Relaxed structures from a DFT study of the reaction O-SiH(NMe2)2* + O → O-SiH(NMe2)(NMeCH2)* + OH (hydrogen abstraction by a radical; following O-H* + SiH(NMe2)3 → O-SiH(NMe2)2* + HNMe2; the grafted Si is bonded to one O of the surface) on α-cristobalite SiO2(101) with 4.9 single silanols per nm²

They can include metastable forms and reference structures, such as a clean host or a free molecule. Learned potentials proposed many of the starting structures, and made any amorphous part.

A slab (C4H27N2O64Si33, net moment 1 μB), relaxed in r2SCAN+rVV10 with the first 40 atoms held:
130
Lattice="12.8567 0 0 -2.0524 12.6918 0 0 0 25" pbc="T T F"
H 7.08 2.814 6
H 3.353 5.987 6
H -0.375 9.16 6
H 8.755 12.333 6
H 1.73 0.184 6.474
H 10.859 3.357 6.474
H 7.132 6.53 6.474
H 3.405 9.703 6.474
O 5.86 1.102 7.332
O 2.133 4.275 7.332
O 11.262 7.448 7.332
O 7.535 10.621 7.332
Si 6.589 2.542 7.355
Si 2.862 5.715 7.355
Si -0.866 8.888 7.355
Si 8.264 12.061 7.355
Si 2.254 0.295 7.843
O 9.267 0.518 7.774
Si 11.383 3.467 7.843
O 5.539 3.691 7.774
Si 7.656 6.64 7.843
O 1.812 6.864 7.774
Si 3.929 9.813 7.843
O 10.941 10.037 7.774
O 0 2.816 7.898
O 9.129 5.989 7.898
O 5.402 9.162 7.898
O 1.675 12.335 7.898
Si 5.232 0.017 8.345
O 2.383 1.84 8.29
Si 1.505 3.19 8.345
O 11.512 5.013 8.29
Si 10.634 6.363 8.345
O 7.785 8.186 8.29
Si 6.907 9.536 8.345
O 4.058 11.358 8.29
O 7.806 2.577 8.414
O 4.078 5.75 8.414
O 0.351 8.923 8.414
O 9.481 12.096 8.414
Si 9.109 1.722 8.846
O 10.407 2.68 8.863
Si 5.378 4.892 8.851
O 6.679 5.849 8.863
Si 1.649 8.063 8.852
O 2.952 9.02 8.864
Si 10.779 11.237 8.851
O -0.774 12.191 8.865
O 5.228 0.641 9.835
O 1.532 3.842 9.816
O 10.668 7.016 9.818
O 6.902 10.173 9.831
O 8.952 1.145 10.346
O 5.204 4.3 10.345
O 1.451 7.471 10.341
O 10.566 10.661 10.345
O 0.118 2.163 11.247
O 9.194 5.375 11.227
Si 4.588 0.43 11.303
Si 0.878 3.593 11.263
Si 9.997 6.78 11.258
O 5.466 8.548 11.309
Si 6.262 9.954 11.294
O 1.755 11.705 11.332
O 3.588 1.65 11.646
O -0.161 4.785 11.596
O 8.989 7.992 11.596
O 5.269 11.177 11.656
Si 9.45 1.393 11.866
Si 5.692 4.534 11.872
Si 1.947 7.671 11.87
Si 11.081 10.858 11.869
O 10.909 0.767 12.145
O 7.164 3.916 12.129
O 3.413 7.039 12.089
O -0.313 10.213 12.056
O 9.573 2.963 12.217
O 5.82 6.104 12.212
O 2.077 9.237 12.236
O -1.633 12.421 12.245
O 5.781 0.469 12.397
Si 12.465 1.116 12.38
O 2.041 3.639 12.381
Si 8.706 4.317 12.357
O 11.153 6.779 12.39
Si 4.944 7.451 12.39
O 7.45 9.976 12.393
Si 1.218 10.596 12.39
Si -0.383 5.911 12.74
O 8.382 0.655 12.824
Si 3.361 2.789 12.784
O 4.652 3.769 12.846
O 0.894 6.898 12.829
Si 8.763 9.104 12.751
O 10.035 10.098 12.845
Si 5.068 12.336 12.763
O 8.932 4.976 13.834
O -0.15 1.776 13.851
O 5.073 8.032 13.896
O 1.336 11.167 13.905
H 9.848 4.966 14.147
H 0.759 1.734 14.183
O 2.992 2.154 14.222
O -0.744 5.192 14.159
H 5.959 8.227 14.221
O 8.428 8.383 14.171
O 4.882 11.679 14.229
H -0.324 4.345 14.342
H 8.749 7.485 14.301
H 2.161 11 14.369
H 6.586 2.782 14.552
H 7.352 11.254 14.607
H 3.695 1.762 14.794
H 8.448 12.495 15.222
H 8.063 2.121 15.273
C 7.02 2.368 15.466
C 7.696 11.751 15.512
Si 4.958 12.281 15.753
N 6.298 1.171 15.891
H 8.186 11.004 16.148
H 6.978 3.133 16.247
N 6.587 12.385 16.201
C 4.98 1.352 16.256
H 4.698 2.34 16.605
H 4.07 11.42 16.568
H 4.459 0.494 16.664
H 9.77 1.141 17.233
C 9.03 0.355 17.431
H 8.166 0.819 17.911
H 7.423 12.34 18.142

A slab (C4H27N2O64Si33, net moment 1 μB), relaxed in r2SCAN+rVV10 with the first 40 atoms held:
130
Lattice="12.8567 0 0 -2.0524 12.6918 0 0 0 25" pbc="T T F"
H 7.08 2.814 6
H 3.353 5.987 6
H -0.375 9.16 6
H 8.755 12.333 6
H 1.73 0.184 6.474
H 10.859 3.357 6.474
H 7.132 6.53 6.474
H 3.405 9.703 6.474
O 5.86 1.102 7.332
O 2.133 4.275 7.332
O 11.262 7.448 7.332
O 7.535 10.621 7.332
Si 6.589 2.542 7.355
Si 2.862 5.715 7.355
Si -0.866 8.888 7.355
Si 8.264 12.061 7.355
Si 2.254 0.295 7.843
O 9.267 0.518 7.774
Si 11.383 3.467 7.843
O 5.539 3.691 7.774
Si 7.656 6.64 7.843
O 1.812 6.864 7.774
Si 3.929 9.813 7.843
O 10.941 10.037 7.774
O 0 2.816 7.898
O 9.129 5.989 7.898
O 5.402 9.162 7.898
O 1.675 12.335 7.898
Si 5.232 0.017 8.345
O 2.383 1.84 8.29
Si 1.505 3.19 8.345
O 11.512 5.013 8.29
Si 10.634 6.363 8.345
O 7.785 8.186 8.29
Si 6.907 9.536 8.345
O 4.058 11.358 8.29
O 7.806 2.577 8.414
O 4.078 5.75 8.414
O 0.351 8.923 8.414
O 9.481 12.096 8.414
Si 9.108 1.722 8.845
O 10.408 2.679 8.862
Si 5.377 4.89 8.856
O 6.679 5.846 8.864
Si 1.649 8.068 8.86
O 2.956 9.017 8.863
Si 10.776 11.238 8.85
O -0.774 12.189 8.865
O 5.278 0.64 9.83
O 1.535 3.83 9.824
O 10.658 7.006 9.823
O 6.912 10.153 9.835
O 8.937 1.149 10.343
O 10.534 10.673 10.342
O 5.189 4.303 10.352
O 1.445 7.54 10.375
O 0.088 2.152 11.229
O 9.156 5.37 11.223
O 1.763 11.653 11.228
Si 4.604 0.375 11.266
Si 0.871 3.571 11.265
Si 9.973 6.769 11.258
O 5.479 8.522 11.327
Si 6.265 9.937 11.295
O 3.574 1.585 11.569
O -0.15 4.774 11.605
O 8.975 7.987 11.597
O 5.267 11.166 11.612
Si 9.414 1.393 11.869
Si 5.646 4.507 11.894
Si 1.908 7.719 11.921
Si 11.053 10.861 11.864
O -0.335 10.224 12.011
O 10.873 0.767 12.146
O 3.377 7.095 12.134
O 9.536 2.963 12.226
O 7.127 3.914 12.153
O 5.738 6.071 12.269
O -1.666 12.423 12.26
O 5.747 0.401 12.411
Si 12.427 1.118 12.372
O 2.029 3.569 12.395
Si 8.671 4.319 12.363
O 11.128 6.75 12.39
Si 4.92 7.457 12.422
O 2.011 9.268 12.382
O 7.443 9.975 12.402
Si 1.179 10.656 12.374
Si 3.344 2.684 12.734
Si -0.402 5.896 12.747
O 8.34 0.653 12.816
O 4.609 3.69 12.838
O 0.857 6.902 12.847
Si 8.751 9.096 12.759
O 10.028 10.086 12.847
Si 5.061 12.291 12.757
O -0.194 1.807 13.834
O 8.906 4.992 13.832
O 1.275 11.469 13.777
O 5.068 8.055 13.921
H 3.21 0.946 14.12
O 3.017 1.897 14.126
H 9.822 4.976 14.147
H 0.717 1.772 14.16
O -0.758 5.161 14.159
H 5.956 8.272 14.228
O 8.423 8.365 14.173
O 4.94 11.571 14.189
H -0.404 4.275 14.294
H 8.711 7.452 14.281
H 1.759 11.055 14.545
H 6.525 2.467 14.625
H 3.401 9.799 15.221
H 8.927 2.131 15.256
H 5.298 1.486 15.437
C 6.26 1.982 15.573
Si 5.033 12.056 15.753
C 2.866 10.416 15.933
N 7.276 1.03 15.992
C 8.582 1.638 16.175
H 6.132 2.767 16.327
H 6.192 11.376 16.366
N 3.507 11.541 16.415
H 9.32 0.886 16.454
H 2.144 9.943 16.59
H 8.545 2.395 16.967
H 1.89 12.486 17.374
C 2.916 12.17 17.588
H 5.55 0.354 17.871
H 2.892 11.475 18.433

A slab (C4H27N2O64Si33, net moment 1 μB), relaxed in r2SCAN+rVV10 with the first 40 atoms held:
130
Lattice="12.8567 0 0 -2.0524 12.6918 0 0 0 25" pbc="T T F"
H 7.08 2.814 6
H 3.353 5.987 6
H -0.375 9.16 6
H 8.755 12.333 6
H 1.73 0.184 6.474
H 10.859 3.357 6.474
H 7.132 6.53 6.474
H 3.405 9.703 6.474
O 5.86 1.102 7.332
O 2.133 4.275 7.332
O 11.262 7.448 7.332
O 7.535 10.621 7.332
Si 6.589 2.542 7.355
Si 2.862 5.715 7.355
Si -0.866 8.888 7.355
Si 8.264 12.061 7.355
Si 2.254 0.295 7.843
O 9.267 0.518 7.774
Si 11.383 3.467 7.843
O 5.539 3.691 7.774
Si 7.656 6.64 7.843
O 1.812 6.864 7.774
Si 3.929 9.813 7.843
O 10.941 10.037 7.774
O 0 2.816 7.898
O 9.129 5.989 7.898
O 5.402 9.162 7.898
O 1.675 12.335 7.898
Si 5.232 0.017 8.345
O 2.383 1.84 8.29
Si 1.505 3.19 8.345
O 11.512 5.013 8.29
Si 10.634 6.363 8.345
O 7.785 8.186 8.29
Si 6.907 9.536 8.345
O 4.058 11.358 8.29
O 7.806 2.577 8.414
O 4.078 5.75 8.414
O 0.351 8.923 8.414
O 9.481 12.096 8.414
Si 9.108 1.722 8.845
O 10.408 2.679 8.862
Si 5.377 4.89 8.856
O 6.679 5.846 8.864
Si 1.649 8.068 8.86
O 2.956 9.017 8.863
Si 10.776 11.238 8.85
O -0.774 12.189 8.865
O 5.279 0.64 9.829
O 1.535 3.83 9.825
O 10.659 7.006 9.823
O 6.912 10.153 9.835
O 8.937 1.149 10.343
O 10.533 10.673 10.342
O 5.188 4.302 10.352
O 1.446 7.541 10.376
O 0.089 2.152 11.23
O 9.157 5.369 11.223
O 1.764 11.652 11.225
Si 4.604 0.374 11.266
Si 0.871 3.57 11.266
Si 9.974 6.768 11.258
O 5.48 8.521 11.327
Si 6.265 9.937 11.296
O 3.573 1.583 11.568
O -0.149 4.774 11.606
O 8.975 7.986 11.597
O 5.267 11.165 11.615
Si 9.414 1.393 11.869
Si 5.645 4.506 11.894
Si 1.908 7.72 11.922
Si 11.052 10.86 11.863
O -0.335 10.223 12.008
O 10.873 0.767 12.146
O 3.377 7.096 12.136
O 9.537 2.963 12.226
O 7.127 3.913 12.152
O 5.738 6.07 12.269
O -1.666 12.422 12.26
O 5.747 0.4 12.411
Si 12.427 1.117 12.373
O 2.03 3.568 12.396
Si 8.671 4.318 12.362
O 11.128 6.749 12.391
Si 4.921 7.456 12.423
O 2.01 9.269 12.383
O 7.444 9.974 12.402
Si 1.178 10.657 12.372
Si 3.345 2.682 12.734
Si -0.402 5.896 12.747
O 8.34 0.653 12.815
O 4.61 3.688 12.838
O 0.857 6.903 12.847
Si 8.752 9.095 12.758
O 10.029 10.085 12.847
Si 5.061 12.29 12.758
O -0.193 1.805 13.835
O 8.905 4.992 13.831
O 1.271 11.473 13.773
O 5.071 8.055 13.921
H 3.208 0.942 14.117
O 3.019 1.894 14.126
H 9.82 4.975 14.148
H 0.717 1.769 14.162
O -0.757 5.161 14.16
H 5.96 8.27 14.227
O 8.422 8.363 14.173
O 4.94 11.574 14.192
H -0.403 4.275 14.295
H 8.711 7.451 14.28
H 1.754 11.063 14.544
H 6.563 2.476 14.603
H 3.394 9.81 15.235
H 8.952 2.116 15.261
H 5.315 1.512 15.404
C 6.28 1.999 15.55
Si 5.026 12.065 15.755
C 2.853 10.434 15.936
N 7.282 1.038 15.987
C 8.592 1.635 16.18
H 6.15 2.789 16.298
H 6.174 11.377 16.379
N 3.491 11.565 16.409
H 9.318 0.877 16.475
H 2.127 9.968 16.593
H 8.553 2.399 16.965
H 1.866 12.535 17.331
C 2.886 12.214 17.564
H 5.522 0.398 17.843
H 2.845 11.531 18.417

A slab (C4H27N2O64Si33, net moment 1 μB), relaxed in r2SCAN+rVV10 with the first 40 atoms held:
130
Lattice="12.8567 0 0 -2.0524 12.6918 0 0 0 25" pbc="T T F"
H 7.08 2.814 6
H 3.353 5.987 6
H -0.375 9.16 6
H 8.755 12.333 6
H 1.73 0.184 6.474
H 10.859 3.357 6.474
H 7.132 6.53 6.474
H 3.405 9.703 6.474
O 5.86 1.102 7.332
O 2.133 4.275 7.332
O 11.262 7.448 7.332
O 7.535 10.621 7.332
Si 6.589 2.542 7.355
Si 2.862 5.715 7.355
Si -0.866 8.888 7.355
Si 8.264 12.061 7.355
Si 2.254 0.295 7.843
O 9.267 0.518 7.774
Si 11.383 3.467 7.843
O 5.539 3.691 7.774
Si 7.656 6.64 7.843
O 1.812 6.864 7.774
Si 3.929 9.813 7.843
O 10.941 10.037 7.774
O 0 2.816 7.898
O 9.129 5.989 7.898
O 5.402 9.162 7.898
O 1.675 12.335 7.898
Si 5.232 0.017 8.345
O 2.383 1.84 8.29
Si 1.505 3.19 8.345
O 11.512 5.013 8.29
Si 10.634 6.363 8.345
O 7.785 8.186 8.29
Si 6.907 9.536 8.345
O 4.058 11.358 8.29
O 7.806 2.577 8.414
O 4.078 5.75 8.414
O 0.351 8.923 8.414
O 9.481 12.096 8.414
Si 9.107 1.721 8.848
O 10.407 2.678 8.863
Si 5.377 4.889 8.855
O 6.679 5.846 8.864
Si 1.651 8.068 8.86
O 2.956 9.019 8.863
Si 10.777 11.238 8.851
O -0.774 12.19 8.865
O 5.274 0.654 9.822
O 1.531 3.833 9.823
O 10.659 7.003 9.824
O 6.906 10.16 9.834
O 8.932 1.147 10.346
O 5.185 4.292 10.347
O 10.544 10.674 10.345
O 1.459 7.539 10.378
O 0.074 2.166 11.232
O 9.156 5.372 11.23
O 1.762 11.656 11.203
Si 4.591 0.384 11.252
Si 0.863 3.582 11.263
Si 9.973 6.77 11.259
O 5.479 8.521 11.318
Si 6.261 9.939 11.295
O 3.556 1.586 11.564
O -0.149 4.793 11.601
O 8.976 7.992 11.592
O 5.26 11.161 11.631
Si 9.405 1.389 11.874
Si 5.645 4.497 11.888
Si 1.915 7.731 11.925
Si 11.051 10.872 11.869
O -0.333 10.246 12.037
O 10.866 0.767 12.15
O 7.125 3.906 12.147
O 9.532 2.96 12.226
O 5.738 6.062 12.25
O 3.383 7.112 12.164
O -1.672 12.436 12.259
O 5.737 0.408 12.393
Si 12.417 1.129 12.375
O 2.024 3.582 12.391
Si 8.668 4.315 12.364
O 11.127 6.76 12.394
Si 4.936 7.454 12.419
O 2.019 9.286 12.365
O 7.442 9.977 12.398
Si 1.187 10.67 12.364
Si 3.332 2.689 12.729
Si -0.4 5.91 12.748
O 8.331 0.647 12.822
O 4.608 3.682 12.834
O 0.856 6.922 12.848
Si 8.75 9.101 12.754
O 10.026 10.091 12.848
Si 5.045 12.296 12.763
O -0.199 1.818 13.835
O 8.897 4.986 13.835
O 1.284 11.499 13.761
O 5.138 8.044 13.915
H 3.184 0.955 14.117
O 2.999 1.907 14.122
H 0.713 1.785 14.158
H 9.809 4.962 14.158
O -0.748 5.174 14.16
H 6.042 8.214 14.208
O 8.411 8.365 14.165
O 4.864 11.599 14.197
H -0.394 4.288 14.294
H 8.732 7.465 14.288
H 1.95 11.265 14.441
H 5.788 1.497 14.584
H 3.531 9.205 15.216
H 6.952 2.583 15.346
C 6.187 1.823 15.544
Si 4.59 11.782 15.793
C 2.842 9.723 15.868
N 2.987 11.102 16.039
H 5.368 2.305 16.095
H 1.927 9.256 16.205
N 6.748 0.706 16.283
H 5.579 10.99 16.551
H 1.042 11.486 16.73
H 4.262 0.097 17.016
C 2.076 11.708 17.01
H 8.063 1.858 17.451
C 7.293 1.087 17.571
H 2.246 11.323 18.021
H 7.75 0.227 18.064
H 6.518 1.49 18.237
